Relaxed structures: amorphous Si56Y44 oxynitride with 7% N

A learned potential made each cell by melting and quenching, and set its density. DFT then relaxed only the atoms.

A cell of the glass (N3O47Si16Y13), relaxed in r2SCAN:
79
Lattice="10.2203 0 0 0 10.2203 0 0 0 10.2203" pbc="T T T"
O 8.163 6.776 0.112
Si 0.991 4.644 0.152
O 7.018 4.475 0.307
Y 7.111 2.213 0.363
O 1.051 6.271 0.442
O 8.717 0.165 0.536
O 1.794 8.635 0.755
Y 7.111 8.65 0.946
Y 2.293 0.541 0.984
Si 7.547 5.726 1.208
O 4.207 4.075 1.371
O 1.011 4.049 1.66
O 6.5 0.665 1.825
O 8.433 2.593 2.137
O 8.843 5.262 2.146
O 6.472 6.544 2.079
O 5.093 8.848 2.174
O 0.997 1.598 2.407
Y 0.365 7.447 2.407
O 8.808 8.545 2.39
Si 5.214 0.163 2.648
O 3.872 1.003 2.558
Y 9.338 0.431 2.788
Si 3.88 4.244 2.91
Si 1.208 3.101 2.992
Si 8.764 3.862 3.042
O 3.655 5.799 3.362
O 0.911 9.299 3.545
N 2.638 3.446 3.78
O 5.16 3.65 3.797
Y 5.08 7.358 3.769
N 10.092 3.491 4.051
O 7.619 4.349 4.076
O 5.565 0.133 4.318
O 0.254 6.429 4.331
O 7.122 8.249 4.602
O 8.162 0.605 4.67
O 2.927 7.986 4.711
Si 6.222 4.198 4.918
Si 1.82 9.189 4.912
Y 3.898 1.871 5.001
Si 6.984 9.779 4.998
Y 8.475 6.499 5.15
Y 2.289 5.822 5.212
O 2.479 0.377 5.283
N 6.069 5.8 5.434
Si 10.134 3.665 5.79
O 6.208 2.919 5.912
O 0.769 8.74 6.134
O 1.234 4.317 6.428
O 8.789 4.422 6.403
O 10.091 2.191 6.508
O 6.92 9.965 6.634
Y 7.943 1.857 6.653
O 3.763 5.753 6.886
Si 5.284 6.263 6.889
O 5.35 7.928 6.948
O 3.534 2.465 7.167
O 9.175 7.158 7.225
Si 0.091 8.314 7.534
O 4.709 0.223 7.651
Si 5.829 9.27 7.722
Y 1.514 2.644 8.117
O 6.102 5.671 8.176
O 9.55 9.571 8.247
Si 4.32 1.646 8.353
Y 8.328 5.474 8.537
O 1.266 7.743 8.501
O 8.345 1.666 8.77
O 5.507 2.515 9.024
O 6.447 9.125 9.16
Si 9.414 0.549 9.352
O 9.951 4.267 9.437
O 3.18 1.375 9.453
O 2.279 4.18 9.504
O 0.637 1.198 9.614
Y 4.435 4.865 9.599
O 3.501 6.834 9.785
Si 2.033 7.416 9.911

A cell of the glass (N4O46Si17Y12), relaxed in r2SCAN:
79
Lattice="10.2118 0 0 0 10.2118 0 0 0 10.2118" pbc="T T T"
O 2.184 5.374 0.043
O 9.925 6.03 0.209
Y 7.944 4.969 0.455
Y 4.302 5.977 0.544
O 0.599 9.79 0.541
Y 10.151 1.722 1.035
O 5.844 4.303 1.086
Si 1.08 6.019 1.063
O 1.667 7.52 1.365
O 3.004 9.882 1.378
O 4.423 1.873 1.563
O 9.139 3.513 1.682
Si 1.586 9.118 1.679
O 6.972 2.05 1.816
Si 5.589 2.925 1.946
O 6.46 9.752 2.022
O 1.746 2.523 2.249
O 3.518 4.788 2.305
O 5.101 7.257 2.369
N 0.899 5.114 2.502
O 8.971 0.639 2.703
Si 7.342 0.779 2.784
Si 2.169 4.015 2.774
Si 9.558 4.507 2.892
O 8.431 5.659 2.889
Si 5.703 8.643 2.995
Y 3.163 0.858 3.286
N 1.393 9.495 3.333
O 5.463 3.211 3.607
O 4.582 9.433 3.872
Y 4.187 5.953 4.14
O 6.87 8.32 4.09
O 9.737 3.7 4.293
N 6.956 1.042 4.445
O 2.562 3.915 4.406
O 2.379 7.043 4.51
Si 1.387 8.274 4.576
Si 6.403 2.596 4.849
O 9.983 8.098 4.826
Y 9.871 0.301 4.876
Y 8.117 6.742 4.85
O 1.364 1.714 5.095
O 7.524 3.666 5.262
O 5.904 5.902 5.367
Si 1.807 3.151 5.672
Si 9.141 3.868 5.844
O 1.771 9.25 5.934
Y 6.015 9.389 5.889
O 3.941 0.695 6.163
O 5.453 2.79 6.227
O 0.693 4.115 6.375
O 8.711 5.292 6.516
O 2.94 3.049 6.841
O 7.427 7.785 6.822
Si 3.109 9.599 6.83
O 9.061 2.552 6.876
N 4.258 8.389 6.932
Si 4.229 2.081 7.067
O 9.475 10.059 7.115
Y 6.399 5.055 7.258
O 6.783 0.33 7.574
O 9.747 7.155 8.028
Si 8.226 0.068 8.147
O 2.182 7.208 8.209
Si 3.842 7.38 8.228
Si 8.172 7.5 8.236
O 4.542 5.885 8.348
O 2.572 10.073 8.3
Y 0.827 5.391 8.37
Si 8.899 2.775 8.49
O 4.526 1.835 8.593
Y 0.69 8.925 8.598
O 7.616 3.698 8.804
O 7.33 6.383 9.047
O 8.297 8.926 9.09
O 8.736 1.272 9.192
O 10.199 3.348 9.254
O 4.268 8.059 9.686
Y 4.333 0.168 9.957

A cell of the glass (N3O47Si16Y13), relaxed in r2SCAN:
79
Lattice="10.2203 0 0 0 10.2203 0 0 0 10.2203" pbc="T T T"
O 3.813 0.525 0.026
Si 9.279 5.108 0.002
O 4.017 8.148 0.088
O 1.51 2.433 0.151
O 8.763 1.731 0.452
Si 6.307 4.289 0.476
N 7.763 5.053 0.719
Si 7.574 9.188 0.796
O 6.277 2.736 0.999
Y 0.69 0.264 1.156
Y 3.202 5.894 1.231
O 9.126 9.223 1.155
N 0.312 4.838 1.254
O 5.266 5.195 1.332
O 6.816 0.301 1.525
Si 7.471 1.799 1.542
Si 1.291 3.333 1.499
O 6.665 8.044 1.552
Y 4.692 9.391 2.006
O 2.633 3.954 2.199
O 0.646 2.168 2.432
O 2.557 9.878 2.436
Y 6.934 6.116 2.654
O 8.02 2.268 2.924
Si 0.231 5.452 2.898
O 3.894 7.406 2.857
O 1.503 6.549 3.071
O 9.135 6.388 3.168
O 0.321 10.063 3.578
O 0.467 4.307 4.005
Si 2.802 7.112 4.049
Si 1.939 9.948 3.95
O 5.33 9.744 4.198
Y 9.644 1.968 4.262
O 6.582 4.436 4.323
Y 9.782 8.102 4.471
O 6.422 7.34 4.603
O 2.517 1.029 4.74
Y 2.484 3.647 4.945
O 3.401 5.84 4.893
N 2.111 8.466 4.874
O 4.933 2.451 5.047
Si 6.464 8.921 5.006
O 8.04 9.346 5.008
Si 6.454 3.021 5.16
O 7.636 1.951 5.51
Y 5.678 5.793 5.955
Y 4.227 0.572 6.127
O 0.668 2.711 6.051
O 0.129 0.147 6.265
O 9.775 6.995 6.38
O 6.073 9.281 6.596
O 6.417 3.816 6.709
Si 0.816 1.435 7.004
O 3.114 4.078 7.096
Y 8.166 0.057 7.179
Y 1.305 8.442 7.423
O 7.287 6.822 7.507
O 2.314 1.252 7.553
O 5.087 1.793 7.842
O 4.554 6.234 7.75
O 1.969 6.525 7.835
Si 8.878 7.102 7.772
Si 6.201 2.918 8.034
Si 3.12 5.446 8.01
O 3.672 9.184 7.959
O 9.284 8.666 8.068
O 9.969 1.417 8.318
O 7.586 2.132 8.412
Y 5.61 8.025 8.531
Y 3.291 2.546 9.109
O 9.408 6.346 9.149
Si 9.01 2.364 9.201
O 9.489 3.86 9.168
O 5.75 3.982 9.168
O 3.099 4.831 9.538
O 7.109 9.309 9.455
Si 3.234 9.411 9.539
O 1.621 9.303 9.606

A cell of the glass (N4O49Si17Y14), relaxed in r2SCAN:
84
Lattice="10.4338 0 0 0 10.4338 0 0 0 10.4338" pbc="T T T"
Si 2.241 1.867 0.077
Y 6.245 4.617 0.086
O 4.153 5.596 0.058
Si 9.611 5.21 0.41
O 8.937 0.735 0.602
O 0.283 9.189 0.608
Si 7.354 1.077 0.819
O 0.027 3.889 0.89
Si 0.899 7.71 0.871
N 6.547 10.036 0.945
O 8.153 5.081 1.102
O 10.145 6.589 1.202
Y 3.862 7.334 1.282
N 1.686 1.963 1.756
O 7.138 2.069 2.109
Si 0.374 3 2.213
O 5.607 4.577 2.15
O 5.992 7.637 2.23
O 1.819 7.772 2.21
Si 6.713 9.142 2.408
Y 10.053 10.172 2.441
O 8.336 8.777 2.653
O 3.922 0.767 2.85
O 9.582 2.044 2.843
Y 8.306 6.428 2.895
Si 2.783 1.9 3.143
Si 8.051 2.567 3.345
O 3.789 6.068 3.346
O 3.538 3.34 3.405
Si 4.587 4.599 3.372
O 0.671 3.956 3.458
O 8.113 4.156 3.662
N 6.062 9.697 3.919
Si 4.453 10.213 4.033
O 10.116 6.217 4.197
O 3.539 8.847 4.153
O 1.873 1.445 4.364
Y 1.835 7.309 4.423
O 0.411 9.28 4.365
O 7.606 1.94 4.767
Si 0.269 4.81 4.802
Y 5.136 7.384 4.757
O 5.291 4.624 4.898
O 7.29 6.718 4.868
O 1.694 5.245 5.429
O 4.377 0.546 5.5
Y 7.525 4.075 5.79
O 8.814 8.739 5.919
Si 10.396 9.133 5.92
O 9.808 4.093 5.97
Y 6.476 0.337 6.16
Si 7.73 7.579 6.182
O 3.674 6.819 6.296
Y 2.27 0.858 6.393
Y 3.526 4.514 6.443
O 0.936 7.944 6.479
O 6.422 8.392 6.705
O 0.175 0.004 6.853
O 2.205 2.842 7.02
O 8.184 6.341 7.146
O 6.805 2.482 7.241
Y 2.447 7.493 8.01
Y 0.424 3.636 8.09
O 2.63 9.74 8.141
O 5.173 0.053 8.328
O 7.765 0.245 8.291
O 4.767 4.243 8.442
O 2.347 5.194 8.409
Si 7.625 1.876 8.49
O 9.151 2.353 8.48
Si 8.49 6.628 8.774
O 8.838 8.224 8.914
Y 9.945 0.004 9.141
N 9.595 5.411 9.193
Si 3.862 10.06 9.167
Y 6.57 8.909 9.267
Si 3.504 4.587 9.392
O 1.034 1.655 9.471
O 6.99 6.541 9.476
O 4.311 8.605 9.829
O 6.932 2.161 9.989
O 2.928 3.313 10.208
O 1.906 7.274 10.156
O 3.348 0.684 10.312

A cell of the glass (N3O47Si16Y13), relaxed in r2SCAN:
79
Lattice="10.2203 0 0 0 10.2203 0 0 0 10.2203" pbc="T T T"
N 7.678 3.588 0.039
O 7.545 6.25 0.111
Si 3.435 9.905 0.067
O 7.812 8.86 0.239
Si 6.594 4.833 0.344
O 0.432 2.208 0.5
O 0.85 6.778 0.53
O 5.336 7.492 0.716
Si 6.934 7.619 0.845
Y 2.742 2.8 1.087
O 2.709 4.901 1.405
O 7.415 1.118 1.545
O 4.956 2.177 1.669
Y 8.971 2.75 1.687
Si 1.786 6.169 1.653
O 2.988 9.86 1.683
O 6.106 4.974 1.933
O 2.774 7.3 2.353
O 7.081 7.738 2.433
Si 6.189 1.634 2.55
O 8.569 4.959 2.914
O 0.764 5.663 2.873
Si 2.935 8.83 2.918
O 9.717 0.975 3.055
O 7.053 2.911 3.25
Y 5.116 6.765 3.206
Y 8.16 9.555 3.22
O 1.662 2.553 3.317
Si 6.995 4.531 3.258
O 6.133 0.441 3.614
Si 9.577 6.112 3.591
O 9.322 7.677 3.65
O 4.276 8.722 3.783
O 1.791 9.169 4.007
Si 0.486 1.711 4.086
O 6.367 5.321 4.431
O 3.566 5.279 4.458
Y 1.416 4.397 4.72
O 9.899 2.847 4.943
O 9.91 5.745 5.137
O 6.311 7.736 5.051
O 0.925 0.806 5.403
O 8.521 9.724 5.399
Y 5.367 9.692 5.534
Si 1.822 9.649 5.575
O 5.062 3.365 5.756
Si 4.098 4.692 5.871
Y 9.194 7.781 6.021
O 3.23 0.001 6.179
O 6.557 1.207 6.175
Si 6.167 6.939 6.454
O 1.088 8.564 6.518
Y 8.866 1.357 6.559
N 2.638 4.119 6.632
O 4.936 5.848 6.696
Si 6.053 2.598 6.796
O 7.588 6.36 6.962
O 7.494 3.248 7.226
O 5.62 8.149 7.423
Y 2.888 1.936 7.632
O 0.473 1.56 8.03
O 5.082 2.237 8.063
Si 1.944 4.736 8.109
O 0.339 5.107 8.052
O 9.18 8.198 8.267
Y 8.434 4.875 8.369
O 2.604 6.19 8.376
O 8.047 0.471 8.587
Y 1.118 7.717 8.861
Y 4.536 6.951 8.979
O 2.361 3.577 9.154
Si 8.75 9.402 9.247
O 5.409 4.987 9.518
Si 0.798 1.117 9.566
O 3 8.519 9.563
N 2.487 0.954 9.674
Y 6.389 1.524 9.745
O 0.008 9.884 9.86
O 4.98 10.201 10.046

A cell of the glass (N4O46Si17Y12), relaxed in r2SCAN:
79
Lattice="10.2118 0 0 0 10.2118 0 0 0 10.2118" pbc="T T T"
Y 1.469 7.399 0.002
O 8.396 3.433 0.626
O 2.918 9.457 0.58
Si 9.348 9.46 0.641
Si 7.601 2.039 0.749
O 7.97 8.34 0.671
Si 4.289 0.052 0.821
O 5.713 9.533 0.79
O 8.548 0.673 0.855
Y 0.171 3.596 1.569
Si 4.268 6.586 1.641
O 0.155 8.664 1.635
O 1.862 1.925 1.726
Si 6.571 8.567 1.817
Y 6.862 4.847 1.869
O 6.659 2.365 2.043
O 2.771 7.126 2.026
O 4.267 0.973 2.149
O 4.37 5.023 2.147
N 5.761 7.17 2.155
O 8.923 5.411 2.455
Si 2.908 1.499 2.891
O 7.278 9.296 3.039
O 9.48 2.307 3.072
O 1.037 4.898 3.361
Y 1.53 8.42 3.416
O 2.501 0.212 3.841
Si 9.839 5.603 3.77
O 3.23 2.65 4.013
Y 3.122 4.932 3.987
O 10.163 9.962 3.998
O 6.654 4.496 4.1
Y 6.635 2.153 4.217
Si 9.782 1.303 4.264
O 9.955 7.146 4.293
O 2.589 6.956 4.792
Y 8.472 8.861 4.786
O 9.198 4.754 5.044
O 8.334 1.086 5.065
O 5.231 0.869 5.282
O 0.584 1.961 5.382
Si 7.554 4.852 5.418
Y 2.647 1.135 5.817
O 6.342 8.688 6.061
N 7.573 6.364 6.162
O 7.336 3.497 6.288
O 3.756 4.781 6.316
Si 5.297 9.935 6.387
O 3.778 9.387 6.527
Y 3.289 7.205 6.715
O 9.829 8.794 6.726
Y 9.265 2.674 6.897
Si 6.726 7.43 7.073
Y 9.892 6.624 7.243
O 1.396 0.482 7.583
O 4.682 2.44 7.553
Si 3.949 3.91 7.658
O 0.163 4.489 7.731
O 5.853 0.208 7.833
O 8.958 0.857 7.803
O 5.318 6.981 7.82
Si 10.108 9.962 7.845
O 1.687 7.073 8.022
O 2.506 3.469 8.268
O 7.657 7.97 8.285
Si 5.427 1.494 8.694
O 4.815 4.634 8.792
Si 1.125 4.065 8.973
Si 5.344 6.08 9.254
O 9.518 6.711 9.468
N 0.123 9.469 9.478
O 6.645 1.988 9.597
O 0.511 2.711 9.626
O 4.195 1.092 9.713
Si 7.992 7.133 9.676
Y 1.777 0.946 9.769
N 6.836 5.985 9.947
O 1.357 5.071 10.207
O 4.143 6.704 10.167
